Relaxed surfaces of Au2ZnSnTe3S (Cc)

Miller indices refer to the conventional cell with roughly a = 8.5 Å, b = 8.7 Å, c = 15.0 Å, beta = 124.5°. A slab's termination, or an adsorbate's site, needn't be the most stable one. Unless it was free, the lattice is the bulk crystal's, which may come from another functional.

A (010) slab (12 Au, 6 S, 6 Sn, 18 Te and 6 Zn atoms), relaxed in r2SCAN+rVV10 with the first 20 atoms held:
48
Lattice="8.5169 0 0 -0.0619 12.7892 0 0 0 27.0615" pbc="T T F"
Au 8.28 0.956 11.311
Te 6.484 4.619 11.36
Au 3.987 5.215 11.524
Au 8.249 7.351 11.531
Te 6.453 11.014 11.482
Te 1.498 4.571 11.558
Te 4.079 7.658 13.195
S 4.009 1.511 13.263
Zn 2.066 2.871 13.55
Sn 1.783 9.316 13.509
Zn 6.294 9.266 13.512
Sn 6.072 2.921 13.553
S 8.237 7.905 13.799
Te 8.368 1.264 13.866
Au 4.021 0.956 15.53
Te 5.726 10.965 15.504
Au 8.215 11.609 15.538
Te 2.226 4.619 15.58
Te 2.195 11.014 15.702
Au 3.99 7.351 15.751
Te 2.157 4.649 7.213
Te 5.954 4.498 7.251
Au 8.318 5.538 7.779
Au 4.226 6.053 8.491
S 8.302 1.521 9.034
Te 7.966 7.929 9.001
Sn 5.512 9.852 8.983
Te 4.14 1.263 9.126
Zn 6.348 2.885 9.296
Sn 1.854 2.878 9.366
S 3.773 8.049 9.686
Zn 1.69 8.87 9.919
Au 4.07 12.102 10.976
Te 1.613 11.093 11.318
Te 5.902 4.698 15.744
Au 8.359 5.707 16.086
Zn 5.979 2.476 17.143
S 8.062 1.655 17.376
Sn 6.081 9.272 17.695
Zn 2.059 9.28 17.765
Te 8.367 7.658 17.936
S 4.013 7.915 18.028
Te 3.738 1.535 18.06
Sn 1.285 3.458 18.078
Au 8.454 12.448 18.571
Au 4.029 11.933 19.283
Te 1.664 10.892 19.811
Te 6.384 11.043 19.849

A (010) slab (12 Au, 6 S, 6 Sn, 18 Te and 6 Zn atoms), relaxed in r2SCAN+rVV10 with the first 20 atoms held:
48
Lattice="8.5169 0 0 -0.0619 12.7892 0 0 0 27.0615" pbc="T T F"
Au 8.28 0.956 11.311
Te 6.484 4.619 11.36
Au 3.987 5.215 11.524
Au 8.249 7.351 11.531
Te 6.453 11.014 11.482
Te 1.498 4.571 11.558
Te 4.079 7.658 13.195
S 4.009 1.511 13.263
Zn 2.066 2.871 13.55
Sn 1.783 9.316 13.509
Zn 6.294 9.266 13.512
Sn 6.072 2.921 13.553
S 8.237 7.905 13.799
Te 8.368 1.264 13.866
Au 4.021 0.956 15.53
Te 5.726 10.965 15.504
Au 8.215 11.609 15.538
Te 2.226 4.619 15.58
Te 2.195 11.014 15.702
Au 3.99 7.351 15.751
Te 2.184 4.638 7.212
Te 6.013 4.543 7.288
Au 8.4 5.588 7.806
Au 4.266 6.064 8.511
S 8.326 1.518 9.032
Te 7.842 7.925 9.011
Sn 5.348 9.893 9.032
Te 4.17 1.263 9.149
Zn 6.372 2.877 9.308
Sn 1.879 2.869 9.379
S 3.658 8.027 9.69
Zn 1.578 8.839 9.937
Au 4.037 12.018 10.945
Te 1.57 11.076 11.313
Te 5.859 4.681 15.749
Au 8.327 5.624 16.116
Zn 5.867 2.444 17.125
S 7.947 1.633 17.372
Sn 6.107 9.264 17.682
Zn 2.083 9.272 17.754
Te 8.398 7.657 17.913
Sn 1.12 3.498 18.03
S 4.036 7.912 18.03
Te 3.615 1.53 18.051
Au -0.024 12.459 18.551
Au 4.111 11.983 19.255
Te 1.724 10.938 19.773
Te 6.411 11.033 19.849

A (010) slab (20 Au, 10 S, 10 Sn, 30 Te and 10 Zn atoms), relaxed in r2SCAN+rVV10 with the first 22 atoms held:
80
Lattice="8.5169 0 0 -0.0619 12.7892 0 0 0 35.5014" pbc="T T F"
Au 4.021 0.956 15.53
Au 8.215 11.609 15.538
Te 2.226 4.619 15.58
Au 8.246 5.215 15.744
Te 2.195 11.014 15.702
Te 5.757 4.571 15.778
Au 3.99 7.351 15.751
Te 8.337 7.658 17.415
S 8.267 1.511 17.483
Zn 2.035 9.266 17.732
Sn 6.041 9.316 17.729
Sn 1.814 2.921 17.773
Zn 6.325 2.871 17.77
S 3.978 7.905 18.019
Te 4.109 1.264 18.086
Te 1.467 10.965 19.724
Au 8.28 0.956 19.75
Te 6.484 4.619 19.8
Au 3.956 11.609 19.758
Te 6.453 11.014 19.921
Au 3.987 5.215 19.964
Au 8.249 7.351 19.971
Te 2.07 4.668 7.22
Te 5.877 4.52 7.258
Au 8.241 5.578 7.771
Au 4.157 6.078 8.496
Te 7.822 8.057 8.787
S 8.257 1.519 9.006
Sn 5.305 9.92 8.975
Te 4.103 1.254 9.082
Sn 1.821 2.861 9.345
Zn 6.305 2.888 9.284
S 3.621 8.068 9.674
Zn 1.534 8.896 9.891
Au 3.959 12.135 10.966
Au 8.246 0.949 11.274
Te 6.478 4.605 11.344
Au 8.11 7.549 11.31
Te 1.522 11.105 11.334
Au 3.988 5.271 11.44
Te 6.305 10.98 11.494
Te 1.516 4.522 11.555
Te 4.062 7.639 13.194
S 4.018 1.514 13.257
Zn 6.28 9.241 13.488
Sn 1.795 9.336 13.513
Zn 2.061 2.855 13.568
Sn 6.086 2.922 13.552
S 8.26 7.888 13.638
Te 8.367 1.253 13.838
Te 5.737 10.936 15.492
Te 1.51 4.542 20.009
Te 4.078 7.648 21.663
S 4.033 1.494 21.863
Zn 6.289 9.249 21.934
Sn 1.796 9.317 21.95
Zn 2.052 2.846 22.013
Sn 6.084 2.942 21.989
S 8.246 7.909 22.244
Te 8.352 1.244 22.307
Te 5.744 10.916 23.947
Te 2.077 4.586 24.007
Au 8.215 11.665 24.062
Au 3.883 1.154 24.191
Te 5.811 4.71 24.168
Au 3.957 7.344 24.228
Te 2.189 11 24.157
Au 8.248 5.741 24.535
Zn 5.824 2.501 25.61
S 7.91 1.673 25.827
Zn 2.015 9.283 26.217
Sn 6.049 9.255 26.156
Te 8.331 7.648 26.42
Sn 1.078 3.526 26.526
S 3.967 7.914 26.496
Te 3.594 1.662 26.714
Au 8.385 12.473 27.005
Au 3.952 11.973 27.731
Te 1.587 10.915 28.243
Te 6.298 11.063 28.281

A (010) slab (20 Au, 10 S, 10 Sn, 30 Te and 10 Zn atoms), relaxed in r2SCAN+rVV10 with the first 22 atoms held:
80
Lattice="8.5169 0 0 -0.0619 12.7892 0 0 0 35.5014" pbc="T T F"
Au 4.021 0.956 15.53
Au 8.215 11.609 15.538
Te 2.226 4.619 15.58
Au 8.246 5.215 15.744
Te 2.195 11.014 15.702
Te 5.757 4.571 15.778
Au 3.99 7.351 15.751
Te 8.337 7.658 17.415
S 8.267 1.511 17.483
Zn 2.035 9.266 17.732
Sn 6.041 9.316 17.729
Sn 1.814 2.921 17.773
Zn 6.325 2.871 17.77
S 3.978 7.905 18.019
Te 4.109 1.264 18.086
Te 1.467 10.965 19.724
Au 8.28 0.956 19.75
Te 6.484 4.619 19.8
Au 3.956 11.609 19.758
Te 6.453 11.014 19.921
Au 3.987 5.215 19.964
Au 8.249 7.351 19.971
Te 2.109 4.671 7.212
Te 5.946 4.583 7.307
Au 8.336 5.645 7.791
Au 4.196 6.102 8.524
Te 7.676 8.036 8.821
S 8.311 1.545 9.005
Sn 5.113 9.955 9.025
Te 4.173 1.288 9.123
Zn 6.367 2.92 9.319
Sn 1.88 2.874 9.359
S 3.493 8.04 9.697
Zn 1.406 8.861 9.899
Au 3.91 12.064 10.932
Au 8.271 0.964 11.27
Au 8.027 7.522 11.337
Te 1.472 11.088 11.317
Te 6.527 4.627 11.391
Au 4.028 5.256 11.452
Te 6.311 10.997 11.463
Te 1.549 4.534 11.559
Te 4.067 7.643 13.196
S 4.018 1.502 13.254
Sn 1.801 9.343 13.5
Zn 6.272 9.27 13.465
Zn 2.07 2.851 13.568
Sn 6.085 2.909 13.562
S 8.257 7.909 13.652
Te 8.373 1.249 13.838
Te 5.733 10.943 15.495
Te 1.505 4.548 20.007
Te 4.084 7.644 21.664
S 4.029 1.514 21.85
Zn 6.297 9.246 21.934
Sn 1.796 9.303 21.94
Zn 2.044 2.875 22.037
Sn 6.091 2.948 22.001
S 8.246 7.896 22.247
Te 8.357 1.249 22.306
Te 5.776 10.929 23.942
Te 2.084 4.603 24.039
Au 8.256 11.65 24.05
Te 2.237 11.022 24.111
Au 3.8 1.128 24.164
Te 5.762 4.693 24.185
Au 3.982 7.359 24.231
Au 8.2 5.67 24.569
Zn 5.695 2.467 25.602
S 7.782 1.646 25.804
Sn 6.107 9.268 26.143
Zn 2.078 9.315 26.183
Te 8.401 7.683 26.378
Sn 0.885 3.561 26.476
S 4.022 7.94 26.496
Te 3.448 1.641 26.681
Au 8.424 12.497 26.977
Au 4.047 12.04 27.711
Te 1.656 10.978 28.195
Te 6.336 11.065 28.289

A (021) slab (12 Au, 6 S, 6 Sn, 18 Te and 6 Zn atoms), relaxed in r2SCAN+rVV10 with the first 16 atoms held:
48
Lattice="8.5169 0 0 4.1966 13.4674 0 0 0 25.8071" pbc="T T F"
Te 6.484 1.1 11.147
Te 1.498 0.992 11.32
Au 3.987 1.614 11.49
S 8.206 11.019 11.98
Au 8.249 3.64 12.166
Te 4.048 10.596 12.476
Zn 6.263 12.221 12.679
Sn 10.269 12.267 12.698
Te 9.984 7.15 13.064
Te 6.453 7.134 13.267
Au 3.956 7.751 13.298
Te 4.079 3.411 13.843
Au 8.218 9.782 13.96
S 8.237 3.456 14.493
Zn 6.294 4.838 14.647
Sn 1.783 4.886 14.66
Te 5.832 1.925 6.926
Te 1.843 2.627 7.509
Te 8.222 12.043 8.094
S 3.913 12.287 8.098
Au 7.674 3.236 8.17
Au 4.529 3.419 8.614
Sn 1.755 0.102 8.707
Zn 10.458 13.462 8.701
Te 5.94 8.671 8.931
Te 10.76 8.525 8.97
Au 8.401 9.544 9.293
Au 3.943 10.592 9.838
Te 8.49 4.983 9.966
S 4.141 4.966 10.41
Zn 2.394 6.533 10.628
Sn 6.119 6.451 10.574
Te 6.268 13.073 15.168
Te 10.047 13.222 15.366
S 3.744 9.734 16.012
Zn 10.203 10.675 15.975
Au 8.312 0.588 16.063
Au 3.926 2.214 16.131
Te 7.999 9.442 16.549
Au 4.087 7.519 16.647
Te 5.84 5.603 17.107
Au 8.181 6.834 17.093
Sn 5.532 11.169 17.233
Te 1.987 5.653 17.375
Zn 1.902 3.026 18.006
Te 8.12 1.894 18.403
S 3.855 1.909 18.454
Sn 5.766 3.495 19.22

A (130) slab (20 Au, 10 S, 10 Sn, 30 Te and 10 Zn atoms), relaxed in r2SCAN+rVV10 with the first 30 atoms held:
80
Lattice="13.4543 0 0 -5.4259 13.0613 0 0 0 27.3176" pbc="T T F"
Zn 3.353 4.845 11.149
Au 9.955 2.934 11.364
Te -1.929 6.631 11.393
Te 8.226 0.179 11.535
S 5.287 3.581 11.754
Au 0.445 7.414 11.995
S 9.133 10.215 12.253
Sn -2.271 11.672 12.33
Te 11.64 0.319 12.446
Sn 7.155 5.149 12.371
Te 2.867 6.958 12.73
Au 4.489 9.778 12.876
Au 0.539 1.115 13.111
Te 0.007 10.135 13.08
Te 9.237 3.733 13.705
Zn 2.012 11.911 13.729
Zn -2.015 5.387 13.764
Au 4.587 3.476 13.979
Te 6.158 7.174 14.008
Te 2.858 0.722 14.151
S -0.08 4.124 14.37
Au 8.532 7.956 14.61
S 3.766 10.758 14.869
Sn 5.816 12.214 14.946
Sn 1.788 5.692 14.987
Te 6.273 0.862 15.061
Te -2.5 7.5 15.346
Au -0.878 10.321 15.492
Au 8.626 1.657 15.727
Te 8.094 10.677 15.696
Te 3.328 12.102 7.06
Te -0.72 6.629 7.467
Au 5.781 12.338 7.809
Te -2.33 8.93 7.943
Te 7.096 2.605 8.018
Sn 4.312 2.773 8.23
Te 8.226 12.051 8.567
Te 3.592 5.71 8.652
Au 1.47 7.336 8.777
S 10.783 3.072 9.13
Zn 8.736 4.165 9.247
Zn -0.602 10.41 9.231
Au 5.688 6.915 9.551
Sn 3.222 11.222 9.603
Au 0.854 1.232 9.663
Sn -0.924 4.761 9.677
S 1.378 9.533 9.805
Te -1.578 12.76 9.837
Au 6.086 1.126 10.056
Te 8.188 6.533 10.155
Au -3.282 9.197 10.364
Te 5.377 9.587 10.471
Zn 7.43 11.386 10.977
Te 1.073 3.352 11.099
Te 3.811 4.263 16.311
Zn -3.575 12.601 16.288
Zn 5.872 6.127 16.432
Au -0.828 4.062 16.591
S 7.856 4.838 16.741
Te 0.897 7.693 16.744
Te 10.904 1.15 16.881
S -1.707 11.459 17.351
Sn 9.736 6.239 17.555
Au 3.093 8.948 17.59
Sn 0.463 12.845 17.618
Te 0.871 1.245 17.993
Au 6.718 3.36 18.121
Au 7.168 9.953 18.115
Te 5.353 7.852 18.269
Zn 0.571 5.683 18.395
Zn 4.733 12.291 18.491
Au -2.973 9.949 18.617
Te -1.883 4.606 18.897
Te 2.383 11.246 18.854
Au 2.764 2.886 19.089
Te 5.161 1.787 19.436
Te 8.938 8.087 19.487
Sn -4.801 11.978 19.753
S 6.216 11.423 19.938
S 1.789 4.771 19.979

A (111) slab (12 Au, 6 S, 6 Sn, 18 Te and 6 Zn atoms), relaxed in r2SCAN+rVV10 with the first 16 atoms held:
48
Lattice="5.9952 0 0 0.065 17.5009 0 0 0 25.7927" pbc="T T F"
Te 5.693 0.359 11.521
S 0.066 4.946 11.548
Te 5.532 9.242 11.663
Te 0.217 13.532 11.733
Sn 1.327 7.109 11.797
Zn 1.568 15.925 11.94
Au 1.441 2.041 12.38
Au 1.329 10.892 12.486
Au 4.474 5.647 13.11
Au 4.351 14.504 13.224
Sn 4.351 0.383 13.964
S 2.746 16.003 14.016
Zn 4.534 9.239 14.15
Te 3.218 11.577 14.092
Te 3.1 2.885 14.156
Te 2.737 7.153 14.272
Te 0.217 9.568 7.022
Te 5.689 13.65 7.104
Te 5.501 5.168 7.267
S 0.305 0.636 7.365
Au 0.945 7.193 8.028
Sn 0.807 2.863 8.051
Zn 1.187 11.654 8.151
Au 1.233 15.412 8.155
Au 4.409 10.469 8.633
Au 4.543 1.385 8.772
Te 3.041 7.504 9.64
Sn 4.389 13.86 9.565
S 2.862 11.875 9.739
Te 3.063 16.339 9.695
Zn 4.496 5.314 9.764
Te 2.875 3.043 9.936
S 0.077 9.007 15.945
Te 5.899 4.502 15.952
Te 5.739 13.521 15.99
Te 0.108 0.006 16.135
Sn 1.288 11.174 16.102
Zn 1.455 2.279 16.223
Au 1.613 6.107 17.122
Au 1.489 14.917 17.336
Au 4.359 9.664 17.42
Au 4.011 0.457 17.711
Sn 3.797 4.526 17.799
Zn 3.805 13.568 17.807
S 2.695 2.384 18.228
Te 2.66 11.244 18.554
Te 3.467 7.108 18.703
Te 3.238 15.765 19.047

A (11-3) slab (12 Au, 6 S, 6 Sn, 18 Te and 6 Zn atoms), relaxed in r2SCAN+rVV10 with the first 16 atoms held:
48
Lattice="5.9952 0 0 -0.1529 17.5604 0 0 0 25.7035" pbc="T T F"
Te 5.605 15.662 11.506
Te 5.488 6.749 11.648
Te 0.119 11.064 11.567
S 0.077 2.479 11.72
Sn 4.263 13.225 11.688
Zn 4.49 4.267 11.805
Au 4.484 0.965 12.519
Au 4.252 9.638 12.634
Au 1.353 14.914 13.241
Au 1.285 6.034 13.347
Sn 1.338 2.37 13.894
Zn 1.47 11.012 13.968
Te 3.174 4.475 14.135
Te 2.595 17.463 14.098
S 2.647 8.944 14.181
Te 3.012 13.196 14.197
Te 5.301 10.752 6.687
Te 5.54 2.365 6.868
Te -0.041 15.016 7.331
S 0.15 6.476 7.479
Zn 5.042 8.474 7.894
Sn 5.018 17.472 7.973
Au 4.626 4.863 8.24
Au 1.252 10.057 8.289
Au 3.774 11.978 8.364
Au 1.3 1.559 8.679
Zn 1.426 15.113 9.499
Sn 1.4 6.394 9.622
Te 3.023 8.689 9.647
Te 2.729 3.907 9.704
Te 2.842 17.431 9.801
S 2.504 13.083 9.972
Te 5.81 6.873 15.844
S 5.771 15.997 15.764
Sn 4.274 9.228 16.044
Te 5.752 11.572 15.951
Zn 4.47 0.244 16.144
Te 5.717 2.656 16.183
Au 4.096 14.64 16.764
Au 4.013 5.525 17.15
Zn 1.679 6.88 17.655
Au 1.743 11.34 17.722
Au 1.921 2.659 17.811
Sn 0.495 15.959 18.197
Te 2.953 0.343 18.318
Te 2.878 9.061 18.453
Te 2.428 13.76 18.519
S 2.273 4.894 18.556
